Relaxed crystal structures

Al2SiSe (I-42d), relaxed in r2SCAN:
{"group": "I-42d", "cell": {"a": 5.702, "c": 11.528}, "sites": [["Al", "8d", 0.2298, 0.25, 0.125], ["Si", "4a", 0, 0, 0], ["Se", "4b", 0, 0, 0.5]]}

CsAlTe2 (C2/c), relaxed in r2SCAN:
{"group": "C2/c", "cell": {"a": 12.027, "b": 12.027, "c": 18.071, "beta": 99.56}, "sites": [["Cs", "8f", 0.4629, 0.1868, 0.1027], ["Cs", "8f", 0.2144, 0.0623, 0.6064], ["Al", "8f", 0.3967, 0.1897, 0.8301], ["Al", "8f", 0.1431, 0.064, 0.3302], ["Te", "4e", 0, 0.9303, 0.25], ["Te", "4e", 0, 0.444, 0.25], ["Te", "8f", 0.2084, 0.437, 0.0823], ["Te", "8f", 0.2569, 0.1873, 0.2503], ["Te", "8f", 0.4575, 0.313, 0.5788]]}

KAgAl2Te4 (I41/acd), relaxed in r2SCAN:
{"group": "I4_1/acd", "origin": 2, "cell": {"a": 14.296, "c": 21.837}, "sites": [["K", "16f", 0.1129, 0.8629, 0.375], ["Ag", "16e", 0.8714, 0, 0.25], ["Al", "32g", 0.0755, 0.1238, 0.3142], ["Te", "16d", 0, 0.25, 0.2433], ["Te", "16e", 0.1723, 0, 0.25], ["Te", "32g", 0.9399, 0.0342, 0.3686]]}

KAuAl2Te4 (I41/acd), relaxed in r2SCAN:
{"group": "I4_1/acd", "origin": 2, "cell": {"a": 14.377, "c": 21.327}, "sites": [["K", "16f", 0.1109, 0.8609, 0.375], ["Au", "16e", 0.8905, 0, 0.25], ["Al", "32g", 0.0746, 0.1188, 0.3137], ["Te", "16d", 0, 0.25, 0.2455], ["Te", "16e", 0.1779, 0, 0.25], ["Te", "32g", 0.9382, 0.0316, 0.3693]]}

RbAuAl2Te4 (I41/acd), relaxed in r2SCAN:
{"group": "I4_1/acd", "origin": 2, "cell": {"a": 14.49, "c": 21.738}, "sites": [["Rb", "16f", 0.1069, 0.8569, 0.375], ["Au", "16e", 0.8866, 0, 0.25], ["Al", "32g", 0.0716, 0.1164, 0.3157], ["Te", "16d", 0, 0.25, 0.2509], ["Te", "16e", 0.1722, 0, 0.25], ["Te", "32g", 0.9308, 0.0336, 0.3674]]}

KCuAl2Te4 (I41/acd), relaxed in r2SCAN:
{"group": "I4_1/acd", "origin": 2, "cell": {"a": 14.147, "c": 21.286}, "sites": [["K", "16f", 0.1115, 0.8615, 0.375], ["Cu", "16e", 0.8673, 0, 0.25], ["Al", "32g", 0.0805, 0.1222, 0.3159], ["Te", "16d", 0, 0.25, 0.2451], ["Te", "16e", 0.1824, 0, 0.25], ["Te", "32g", 0.9358, 0.0294, 0.3612]]}

KCuAl2Te4 (C2/c), relaxed in r2SCAN:
{"group": "C2/c", "cell": {"a": 23.535, "b": 19.448, "c": 15.687, "beta": 142.14}, "sites": [["K", "4e", 0, 0.4498, 0.25], ["K", "4e", 0, 0.2158, 0.25], ["K", "8f", 0.1332, 0.8813, 0.4932], ["Cu", "8f", 0.1669, 0.9667, 0.7505], ["Cu", "8f", 0.4977, 0.1311, 0.0725], ["Al", "8f", 0.3008, 0.0907, 0.9675], ["Al", "8f", 0.302, 0.0365, 0.7168], ["Al", "8f", 0.0903, 0.1411, 0.5651], ["Al", "8f", 0.3327, 0.235, 0.816], ["Te", "8f", 0.1179, 0.0862, 0.7503], ["Te", "8f", 0.4179, 0.1384, 0.8292], ["Te", "8f", 0.3606, 0.0723, 0.1981], ["Te", "8f", 0.9067, 0.1504, 0.3345], ["Te", "8f", 0.337, 0.9849, 0.9108], ["Te", "8f", 0.128, 0.0583, 0.4822], ["Te", "8f", 0.1573, 0.2628, 0.6117], ["Te", "8f", 0.3922, 0.2052, 0.0425]]}

KAuAl2Te3Se (I41/acd), relaxed in r2SCAN:
{"group": "I4_1/acd", "origin": 2, "cell": {"a": 14.158, "c": 21.047}, "sites": [["K", "16f", 0.1019, 0.8519, 0.375], ["Au", "16e", 0.881, 0, 0.25], ["Al", "32g", 0.0695, 0.1247, 0.3114], ["Se", "16d", 0, 0.25, 0.25], ["Te", "16e", 0.1725, 0, 0.25], ["Te", "32g", 0.9369, 0.0331, 0.3697]]}

RbAuAl2Te4 (C2/c), relaxed in r2SCAN:
{"group": "C2/c", "cell": {"a": 24.103, "b": 19.738, "c": 15.892, "beta": 141.65}, "sites": [["Rb", "4e", 0, 0.462, 0.25], ["Rb", "4e", 0, 0.2382, 0.25], ["Rb", "8f", 0.1195, 0.8861, 0.4822], ["Au", "8f", 0.1503, 0.9593, 0.7328], ["Au", "8f", 0.5083, 0.1219, 0.0972], ["Al", "8f", 0.2963, 0.0891, 0.9568], ["Al", "8f", 0.2967, 0.0399, 0.7098], ["Al", "8f", 0.0973, 0.1481, 0.5683], ["Al", "8f", 0.3361, 0.2314, 0.8221], ["Te", "8f", 0.1201, 0.0914, 0.7454], ["Te", "8f", 0.4182, 0.1345, 0.8344], ["Te", "8f", 0.3398, 0.0702, 0.1708], ["Te", "8f", 0.919, 0.1625, 0.3447], ["Te", "8f", 0.3278, 0.9848, 0.8955], ["Te", "8f", 0.1315, 0.0691, 0.4806], ["Te", "8f", 0.1691, 0.2669, 0.6272], ["Te", "8f", 0.3879, 0.2013, 0.0396]]}

RbAuAl2Te4 (C2/c), relaxed in r2SCAN:
{"group": "C2/c", "cell": {"a": 23.77, "b": 20.547, "c": 16.216, "beta": 141.46}, "sites": [["Rb", "4e", 0, 0.4569, 0.25], ["Rb", "4e", 0, 0.2235, 0.25], ["Rb", "8f", 0.1182, 0.8717, 0.4687], ["Au", "8f", 0.212, 0.92, 0.7684], ["Au", "8f", 0.5194, 0.122, 0.1768], ["Al", "8f", 0.2814, 0.0822, 0.9261], ["Al", "8f", 0.2851, 0.0455, 0.6801], ["Al", "8f", 0.0877, 0.14, 0.5634], ["Al", "8f", 0.3262, 0.2237, 0.7974], ["Te", "8f", 0.1085, 0.0849, 0.7309], ["Te", "8f", 0.385, 0.1434, 0.7554], ["Te", "8f", 0.3263, 0.0622, 0.1358], ["Te", "8f", 0.9082, 0.1675, 0.338], ["Te", "8f", 0.347, 0.9966, 0.8948], ["Te", "8f", 0.1126, 0.0581, 0.4693], ["Te", "8f", 0.1575, 0.2554, 0.6195], ["Te", "8f", 0.3731, 0.1917, 0.0065]]}

CsAuAl2Te4 (C2/c), relaxed in r2SCAN:
{"group": "C2/c", "cell": {"a": 24.419, "b": 20.831, "c": 16.68, "beta": 142.64}, "sites": [["Cs", "4e", 0, 0.4432, 0.25], ["Cs", "4e", 0, 0.2235, 0.25], ["Cs", "8f", 0.1195, 0.8659, 0.4621], ["Au", "8f", 0.2107, 0.9165, 0.7614], ["Au", "8f", 0.5215, 0.1136, 0.1815], ["Al", "8f", 0.2811, 0.0754, 0.9223], ["Al", "8f", 0.2808, 0.0466, 0.6773], ["Al", "8f", 0.0869, 0.1396, 0.5649], ["Al", "8f", 0.3262, 0.2219, 0.8057], ["Te", "8f", 0.1085, 0.0796, 0.7255], ["Te", "8f", 0.3796, 0.1446, 0.7583], ["Te", "8f", 0.3249, 0.0537, 0.1283], ["Te", "8f", 0.9075, 0.171, 0.3437], ["Te", "8f", 0.3442, 0.9931, 0.8876], ["Te", "8f", 0.1083, 0.0605, 0.4675], ["Te", "8f", 0.1587, 0.254, 0.6309], ["Te", "8f", 0.3758, 0.183, 0.0118]]}

RbAuAl2Te4 (P2/m), relaxed in r2SCAN:
{"group": "P2/m", "cell": {"a": 6.799, "b": 6.56, "c": 8.489, "beta": 120.12}, "sites": [["Rb", "1c", 0, 0, 0.5], ["Au", "1d", 0.5, 0, 0], ["Al", "2i", 0, 0.2682, 0], ["Te", "2m", 0.325, 0, 0.2094], ["Te", "2n", 0.8892, 0.5, 0.1905]]}

RbAuAl2Te4 (P-1), relaxed in r2SCAN:
{"group": "P-1", "cell": {"a": 7.737, "b": 6.594, "c": 6.777, "alpha": 92.55, "beta": 71.29, "gamma": 96.84}, "sites": [["Rb", "1f", 0.5, 0, 0.5], ["Au", "1b", 0, 0, 0.5], ["Al", "2i", 0.0031, 0.7325, 0.9967], ["Te", "2i", 0.1896, 0.5078, 0.6999], ["Te", "2i", 0.2118, 0.0367, 0.1169]]}

RbAuAl2Te4 (P1), relaxed in r2SCAN:
{"group": "P1", "cell": {"a": 8.154, "b": 8.522, "c": 10.345, "alpha": 110.03, "beta": 112.07, "gamma": 95.1}, "sites": [["Rb", "1a", 0, 0, 0], ["Rb", "1a", 0.2416, 0.7695, 0.4974], ["Au", "1a", 0.4878, 0.4447, 0.5374], ["Au", "1a", 0.725, 0.8664, 0.263], ["Al", "1a", 0.2934, 0.5206, 0.8618], ["Al", "1a", 0.5531, 0.3959, 0.1379], ["Al", "1a", 0.654, 0.3419, 0.8514], ["Al", "1a", 0.8302, 0.2441, 0.5097], ["Te", "1a", 0.0004, 0.5738, 0.6911], ["Te", "1a", 0.0308, 0.0951, 0.3885], ["Te", "1a", 0.3294, 0.2051, 0.8403], ["Te", "1a", 0.4055, 0.6644, 0.1651], ["Te", "1a", 0.4999, 0.2293, 0.2961], ["Te", "1a", 0.5777, 0.6327, 0.8215], ["Te", "1a", 0.7207, 0.0979, 0.6607], ["Te", "1a", 0.8714, 0.4259, 0.1375]]}
